Relaxed structures from a DFT study of these cases:
- pyridine adsorbed on bare Pt(111)
- the reaction pyridine → C5H4N* + H* (by C-H scission) on bare Pt(111)

They can include metastable forms and reference structures, such as a clean host or a free molecule. Learned potentials proposed many of the starting structures, and made any amorphous part.

A slab (C5H5NPt64), relaxed in r2SCAN+rVV10 with the first 32 atoms held:
75
Lattice="11.1024 0 0 -5.5512 9.615 0 0 0 27.5" pbc="T T F"
Pt 0 1.602 6
Pt 2.776 1.602 6
Pt 5.551 1.602 6
Pt 8.327 1.602 6
Pt -1.388 4.006 6
Pt 1.388 4.006 6
Pt 4.163 4.006 6
Pt 6.939 4.006 6
Pt -2.776 6.41 6
Pt 0 6.41 6
Pt 2.776 6.41 6
Pt 5.551 6.41 6
Pt -4.163 8.814 6
Pt -1.388 8.814 6
Pt 1.388 8.814 6
Pt 4.163 8.814 6
Pt 1.388 0.801 8.266
Pt 4.163 0.801 8.266
Pt 6.939 0.801 8.266
Pt 9.715 0.801 8.266
Pt 0 3.205 8.266
Pt 2.776 3.205 8.266
Pt 5.551 3.205 8.266
Pt 8.327 3.205 8.266
Pt -1.388 5.609 8.266
Pt 1.388 5.609 8.266
Pt 4.163 5.609 8.266
Pt 6.939 5.609 8.266
Pt -2.776 8.012 8.266
Pt 0 8.012 8.266
Pt 2.776 8.012 8.266
Pt 5.551 8.012 8.266
Pt 8.318 -0.001 10.486
Pt 1.392 2.413 10.496
Pt 4.18 2.418 10.494
Pt 6.934 2.396 10.486
Pt 9.705 2.398 10.485
Pt -2.766 4.831 10.525
Pt 0.01 4.807 10.496
Pt 2.795 4.818 10.506
Pt 5.571 4.844 10.543
Pt 1.409 7.218 10.494
Pt 4.205 7.209 10.544
Pt -5.526 9.612 10.525
Pt -4.145 7.222 10.561
Pt -1.4 7.208 10.557
Pt -2.784 9.606 10.557
Pt -0.056 9.582 10.578
Pt 5.574 1.628 12.8
Pt 8.333 1.605 12.799
Pt -0.012 1.67 12.78
Pt 2.812 1.689 12.754
Pt 6.947 3.943 12.769
Pt -1.335 3.961 12.78
Pt 1.43 4.031 12.793
Pt 4.196 4.037 12.803
Pt 0.093 6.398 12.754
Pt 2.818 6.421 12.803
Pt 1.421 8.82 12.8
Pt 4.113 8.851 12.769
Pt -2.695 6.288 12.873
Pt -4.227 8.944 12.872
Pt -1.324 8.85 12.947
Pt 5.605 6.441 12.952
C -3.409 6.234 14.936
C 6.378 6.887 14.904
C -2.199 6.993 14.897
C -4.633 8.353 14.937
N -2.14 8.379 14.861
C -3.37 9.021 14.897
H 2.235 0.455 15.17
H -1.264 6.515 15.17
H 7.746 5.214 15.301
H 5.612 8.91 15.3
H 5.611 6.444 15.538

A slab (C5H5NPt64), relaxed in r2SCAN+rVV10 with the first 32 atoms held:
75
Lattice="11.1024 0 0 -5.5512 9.615 0 0 0 27.5" pbc="T T F"
Pt 0 1.602 6
Pt 2.776 1.602 6
Pt 5.551 1.602 6
Pt 8.327 1.602 6
Pt -1.388 4.006 6
Pt 1.388 4.006 6
Pt 4.163 4.006 6
Pt 6.939 4.006 6
Pt -2.776 6.41 6
Pt 0 6.41 6
Pt 2.776 6.41 6
Pt 5.551 6.41 6
Pt -4.163 8.814 6
Pt -1.388 8.814 6
Pt 1.388 8.814 6
Pt 4.163 8.814 6
Pt 1.388 0.801 8.266
Pt 4.163 0.801 8.266
Pt 6.939 0.801 8.266
Pt 9.715 0.801 8.266
Pt 0 3.205 8.266
Pt 2.776 3.205 8.266
Pt 5.551 3.205 8.266
Pt 8.327 3.205 8.266
Pt -1.388 5.609 8.266
Pt 1.388 5.609 8.266
Pt 4.163 5.609 8.266
Pt 6.939 5.609 8.266
Pt -2.776 8.012 8.266
Pt 0 8.012 8.266
Pt 2.776 8.012 8.266
Pt 5.551 8.012 8.266
Pt 1.388 2.402 10.505
Pt 4.163 2.402 10.498
Pt 6.926 2.398 10.486
Pt 9.703 2.393 10.491
Pt 0.001 4.804 10.505
Pt 2.779 4.807 10.504
Pt 8.326 4.806 10.516
Pt -1.414 7.191 10.547
Pt 1.389 7.206 10.5
Pt -2.8 9.598 10.537
Pt -0.016 9.601 10.497
Pt 2.767 9.599 10.489
Pt 5.551 9.609 10.512
Pt 5.556 4.845 10.562
Pt -4.158 7.21 10.565
Pt 4.199 7.193 10.561
Pt -0.018 1.622 12.779
Pt 2.776 1.612 12.79
Pt 5.534 1.579 12.789
Pt 8.309 1.582 12.783
Pt 6.936 3.917 12.753
Pt -1.367 3.961 12.778
Pt 1.393 4.001 12.795
Pt 4.146 3.984 12.786
Pt 0.02 6.394 12.793
Pt 2.759 6.396 12.789
Pt -1.39 8.81 12.788
Pt 1.368 8.797 12.793
Pt 4.101 8.844 12.758
Pt -2.723 6.333 12.899
Pt -4.186 8.881 12.88
Pt 5.576 6.414 12.983
C -3.227 6.091 14.959
C 6.403 6.1 14.994
C 5.774 7.371 14.982
C -4.461 8.572 14.967
H -2.76 5.16 15.271
H 4.755 7.487 15.335
H -4.962 9.485 15.285
H 5.887 5.229 15.384
C -2.59 7.309 15.449
N -3.158 8.477 15.486
H -1.561 7.241 15.797

A slab (C5H5NPt64), relaxed in r2SCAN+rVV10 with the first 32 atoms held:
75
Lattice="11.1024 0 0 -5.5512 9.615 0 0 0 27.5" pbc="T T F"
Pt 0 1.602 6
Pt 2.776 1.602 6
Pt 5.551 1.602 6
Pt 8.327 1.602 6
Pt -1.388 4.006 6
Pt 1.388 4.006 6
Pt 4.163 4.006 6
Pt 6.939 4.006 6
Pt -2.776 6.41 6
Pt 0 6.41 6
Pt 2.776 6.41 6
Pt 5.551 6.41 6
Pt -4.163 8.814 6
Pt -1.388 8.814 6
Pt 1.388 8.814 6
Pt 4.163 8.814 6
Pt 1.388 0.801 8.266
Pt 4.163 0.801 8.266
Pt 6.939 0.801 8.266
Pt 9.715 0.801 8.266
Pt 0 3.205 8.266
Pt 2.776 3.205 8.266
Pt 5.551 3.205 8.266
Pt 8.327 3.205 8.266
Pt -1.388 5.609 8.266
Pt 1.388 5.609 8.266
Pt 4.163 5.609 8.266
Pt 6.939 5.609 8.266
Pt -2.776 8.012 8.266
Pt 0 8.012 8.266
Pt 2.776 8.012 8.266
Pt 5.551 8.012 8.266
Pt 5.551 0.002 10.507
Pt -1.384 2.403 10.499
Pt 1.384 2.403 10.5
Pt 4.162 2.404 10.508
Pt 6.941 2.404 10.508
Pt 0 4.825 10.548
Pt 2.779 4.809 10.508
Pt 5.551 4.81 10.508
Pt 8.323 4.809 10.507
Pt -4.16 7.214 10.503
Pt 4.16 7.214 10.503
Pt -5.551 9.614 10.51
Pt -2.779 9.613 10.498
Pt 2.779 9.613 10.497
Pt -1.371 7.2 10.552
Pt 1.371 7.2 10.552
Pt 0 1.601 12.794
Pt 2.775 1.603 12.792
Pt 5.551 1.609 12.795
Pt 8.327 1.602 12.792
Pt -1.41 3.979 12.771
Pt 1.41 3.981 12.774
Pt 4.17 4.005 12.794
Pt 6.932 4.004 12.794
Pt -2.806 6.41 12.786
Pt 2.806 6.411 12.788
Pt 5.551 6.413 12.792
Pt -4.168 8.817 12.793
Pt -1.408 8.841 12.774
Pt 1.408 8.841 12.773
Pt 4.169 8.817 12.794
Pt 0 6.412 12.939
N -0.009 6.409 14.999
H -0.102 4.346 15.083
H 0.088 8.472 15.093
C -0.069 5.25 15.681
C 0.037 7.565 15.687
C -0.094 5.215 17.063
C 0.017 7.595 17.069
H -0.146 4.255 17.558
H 0.053 8.554 17.569
C -0.05 6.404 17.776
H -0.068 6.403 18.858

A slab (C5H5NPt64), relaxed in r2SCAN+rVV10 with the first 32 atoms held:
75
Lattice="11.1024 0 0 -5.5512 9.615 0 0 0 27.5" pbc="T T F"
Pt 0 1.602 6
Pt 2.776 1.602 6
Pt 5.551 1.602 6
Pt 8.327 1.602 6
Pt -1.388 4.006 6
Pt 1.388 4.006 6
Pt 4.163 4.006 6
Pt 6.939 4.006 6
Pt -2.776 6.41 6
Pt 0 6.41 6
Pt 2.776 6.41 6
Pt 5.551 6.41 6
Pt -4.163 8.814 6
Pt -1.388 8.814 6
Pt 1.388 8.814 6
Pt 4.163 8.814 6
Pt 1.388 0.801 8.266
Pt 4.163 0.801 8.266
Pt 6.939 0.801 8.266
Pt 9.715 0.801 8.266
Pt 0 3.205 8.266
Pt 2.776 3.205 8.266
Pt 5.551 3.205 8.266
Pt 8.327 3.205 8.266
Pt -1.388 5.609 8.266
Pt 1.388 5.609 8.266
Pt 4.163 5.609 8.266
Pt 6.939 5.609 8.266
Pt -2.776 8.012 8.266
Pt 0 8.012 8.266
Pt 2.776 8.012 8.266
Pt 5.551 8.012 8.266
Pt -1.38 2.406 10.5
Pt 1.386 2.408 10.499
Pt 6.939 2.417 10.541
Pt 0.004 4.833 10.483
Pt 2.799 4.798 10.534
Pt 8.31 4.799 10.529
Pt -1.382 7.233 10.487
Pt 1.388 7.231 10.487
Pt 4.187 7.191 10.542
Pt 6.918 7.19 10.541
Pt -2.777 9.609 10.495
Pt 2.781 9.608 10.496
Pt 5.554 9.606 10.506
Pt 5.551 0.063 10.552
Pt 4.169 2.426 10.557
Pt 5.552 4.793 10.567
Pt 0.007 1.581 12.796
Pt 2.725 1.556 12.765
Pt 8.391 1.556 12.77
Pt -1.309 4.013 12.779
Pt 1.323 4.014 12.781
Pt 7.106 3.998 12.85
Pt 0.004 6.442 12.797
Pt -2.711 6.47 12.764
Pt 2.718 6.471 12.765
Pt -4.162 8.804 12.798
Pt -1.379 8.836 12.8
Pt 1.387 8.837 12.796
Pt 4.173 8.805 12.8
Pt 5.564 1.632 12.939
Pt 4.011 4.007 12.896
Pt 5.55 6.381 12.93
C 5.619 2.575 14.856
C 4.344 3.297 14.933
N 6.811 3.346 14.921
C 4.293 4.72 14.94
C 6.75 4.704 14.909
C 5.523 5.518 14.885
H 7.671 5.199 15.213
H 3.477 2.738 15.27
H 3.388 5.208 15.287
H 5.698 1.675 15.469
H 5.544 6.404 15.519

A slab (C5H5NPt64), relaxed in r2SCAN+rVV10 with the first 32 atoms held:
75
Lattice="11.1024 0 0 -5.5512 9.615 0 0 0 27.5" pbc="T T F"
Pt 0 1.602 6
Pt 2.776 1.602 6
Pt 5.551 1.602 6
Pt 8.327 1.602 6
Pt -1.388 4.006 6
Pt 1.388 4.006 6
Pt 4.163 4.006 6
Pt 6.939 4.006 6
Pt -2.776 6.41 6
Pt 0 6.41 6
Pt 2.776 6.41 6
Pt 5.551 6.41 6
Pt -4.163 8.814 6
Pt -1.388 8.814 6
Pt 1.388 8.814 6
Pt 4.163 8.814 6
Pt 1.388 0.801 8.266
Pt 4.163 0.801 8.266
Pt 6.939 0.801 8.266
Pt 9.715 0.801 8.266
Pt 0 3.205 8.266
Pt 2.776 3.205 8.266
Pt 5.551 3.205 8.266
Pt 8.327 3.205 8.266
Pt -1.388 5.609 8.266
Pt 1.388 5.609 8.266
Pt 4.163 5.609 8.266
Pt 6.939 5.609 8.266
Pt -2.776 8.012 8.266
Pt 0 8.012 8.266
Pt 2.776 8.012 8.266
Pt 5.551 8.012 8.266
Pt 5.551 0.002 10.507
Pt -1.383 2.4 10.498
Pt 1.385 2.402 10.5
Pt 4.163 2.402 10.508
Pt 6.942 2.402 10.509
Pt 0.002 4.822 10.548
Pt 2.78 4.806 10.508
Pt 5.552 4.809 10.508
Pt 8.323 4.807 10.507
Pt -4.158 7.212 10.503
Pt 1.374 7.2 10.549
Pt 4.162 7.214 10.502
Pt -5.548 9.612 10.509
Pt -2.775 9.611 10.499
Pt 2.782 9.613 10.496
Pt -1.368 7.198 10.556
Pt 0.005 1.596 12.794
Pt 2.778 1.599 12.793
Pt 5.552 1.607 12.796
Pt 8.331 1.598 12.794
Pt -1.407 3.974 12.769
Pt 1.412 3.978 12.776
Pt 4.173 4.002 12.796
Pt 6.934 4.001 12.796
Pt -2.803 6.406 12.789
Pt 2.811 6.408 12.783
Pt 5.555 6.41 12.793
Pt -4.164 8.813 12.795
Pt -1.404 8.837 12.781
Pt 1.409 8.842 12.766
Pt 4.173 8.814 12.793
Pt 0.001 6.408 12.939
N 0.049 6.397 15.001
H -0.479 4.4 15.089
H 0.576 8.394 15.09
C -0.212 5.268 15.685
C 0.378 7.508 15.685
C -0.143 5.216 17.065
C 0.47 7.518 17.064
H -0.361 4.28 17.561
H 0.748 8.438 17.56
C 0.209 6.355 17.773
H 0.276 6.337 18.853

A slab (C5H5NPt64), relaxed in r2SCAN+rVV10 with the first 32 atoms held:
75
Lattice="11.1024 0 0 -5.5512 9.615 0 0 0 27.5" pbc="T T F"
Pt 0 1.602 6
Pt 2.776 1.602 6
Pt 5.551 1.602 6
Pt 8.327 1.602 6
Pt -1.388 4.006 6
Pt 1.388 4.006 6
Pt 4.163 4.006 6
Pt 6.939 4.006 6
Pt -2.776 6.41 6
Pt 0 6.41 6
Pt 2.776 6.41 6
Pt 5.551 6.41 6
Pt -4.163 8.814 6
Pt -1.388 8.814 6
Pt 1.388 8.814 6
Pt 4.163 8.814 6
Pt 1.388 0.801 8.266
Pt 4.163 0.801 8.266
Pt 6.939 0.801 8.266
Pt 9.715 0.801 8.266
Pt 0 3.205 8.266
Pt 2.776 3.205 8.266
Pt 5.551 3.205 8.266
Pt 8.327 3.205 8.266
Pt -1.388 5.609 8.266
Pt 1.388 5.609 8.266
Pt 4.163 5.609 8.266
Pt 6.939 5.609 8.266
Pt -2.776 8.012 8.266
Pt 0 8.012 8.266
Pt 2.776 8.012 8.266
Pt 5.551 8.012 8.266
Pt 1.387 2.417 10.543
Pt 6.94 2.408 10.499
Pt 9.707 2.407 10.5
Pt -2.78 4.833 10.483
Pt 0.016 4.799 10.528
Pt 5.528 4.799 10.533
Pt -4.164 7.232 10.487
Pt -1.394 7.233 10.488
Pt 1.408 7.19 10.542
Pt 4.139 7.192 10.542
Pt 0 9.61 10.495
Pt 2.772 9.606 10.506
Pt 5.545 9.609 10.497
Pt 2.775 0.062 10.553
Pt 4.156 2.426 10.557
Pt 2.774 4.794 10.568
Pt -0.066 1.558 12.771
Pt 5.6 1.557 12.765
Pt 8.318 1.583 12.797
Pt -1.467 4.016 12.78
Pt 7.002 4.016 12.78
Pt -2.782 6.444 12.798
Pt -0.067 6.472 12.765
Pt 5.606 6.472 12.765
Pt -4.166 8.839 12.798
Pt -1.399 8.838 12.801
Pt 1.385 8.805 12.8
Pt 4.151 8.807 12.801
Pt 2.761 1.634 12.94
Pt 1.22 4 12.852
Pt 4.313 4.008 12.896
Pt 2.775 6.382 12.931
C 2.708 2.575 14.857
N 1.516 3.343 14.924
C 3.982 3.298 14.934
C 1.574 4.702 14.911
C 4.031 4.721 14.942
C 2.8 5.517 14.886
H 0.653 5.195 15.215
H 4.85 2.74 15.271
H 4.935 5.211 15.287
H 2.631 1.674 15.47
H 2.778 6.403 15.521

A slab (C5H5NPt64), relaxed in r2SCAN+rVV10 with the first 32 atoms held:
75
Lattice="11.1024 0 0 -5.5512 9.615 0 0 0 27.5" pbc="T T F"
Pt 0 1.602 6
Pt 2.776 1.602 6
Pt 5.551 1.602 6
Pt 8.327 1.602 6
Pt -1.388 4.006 6
Pt 1.388 4.006 6
Pt 4.163 4.006 6
Pt 6.939 4.006 6
Pt -2.776 6.41 6
Pt 0 6.41 6
Pt 2.776 6.41 6
Pt 5.551 6.41 6
Pt -4.163 8.814 6
Pt -1.388 8.814 6
Pt 1.388 8.814 6
Pt 4.163 8.814 6
Pt 1.388 0.801 8.266
Pt 4.163 0.801 8.266
Pt 6.939 0.801 8.266
Pt 9.715 0.801 8.266
Pt 0 3.205 8.266
Pt 2.776 3.205 8.266
Pt 5.551 3.205 8.266
Pt 8.327 3.205 8.266
Pt -1.388 5.609 8.266
Pt 1.388 5.609 8.266
Pt 4.163 5.609 8.266
Pt 6.939 5.609 8.266
Pt -2.776 8.012 8.266
Pt 0 8.012 8.266
Pt 2.776 8.012 8.266
Pt 5.551 8.012 8.266
Pt 0.005 0.001 10.499
Pt -1.374 2.413 10.524
Pt 1.4 2.409 10.508
Pt 4.171 2.408 10.508
Pt 6.947 2.42 10.531
Pt -2.772 4.806 10.519
Pt 2.787 4.805 10.502
Pt -4.162 7.219 10.496
Pt -1.369 7.215 10.518
Pt 1.396 7.198 10.516
Pt 4.173 7.199 10.501
Pt -2.755 9.614 10.514
Pt 0.015 9.613 10.52
Pt 2.773 9.605 10.495
Pt -0.025 4.799 10.583
Pt 5.59 4.793 10.561
Pt 8.353 1.551 12.746
Pt -2.776 6.457 12.746
Pt 0.041 1.588 12.784
Pt 2.798 1.615 12.8
Pt 5.562 1.616 12.784
Pt 1.444 4.008 12.81
Pt 4.178 4.012 12.81
Pt 0.052 6.402 12.847
Pt 2.827 6.399 12.798
Pt 5.562 6.43 12.798
Pt -4.147 8.828 12.792
Pt 1.449 8.827 12.834
Pt 4.194 8.811 12.788
Pt -1.403 8.851 12.836
Pt -1.326 4.03 12.881
Pt 6.957 4.017 12.93
H 0.019 8.027 13.703
N -2.057 3.955 14.779
C 7.697 3.957 14.754
H -0.277 3.921 15.82
C -1.355 3.921 15.921
H 5.909 3.925 15.932
C 6.99 3.924 15.957
C -2.012 3.888 17.134
C 7.698 3.89 17.147
H -1.436 3.862 18.049
H 7.164 3.866 18.09
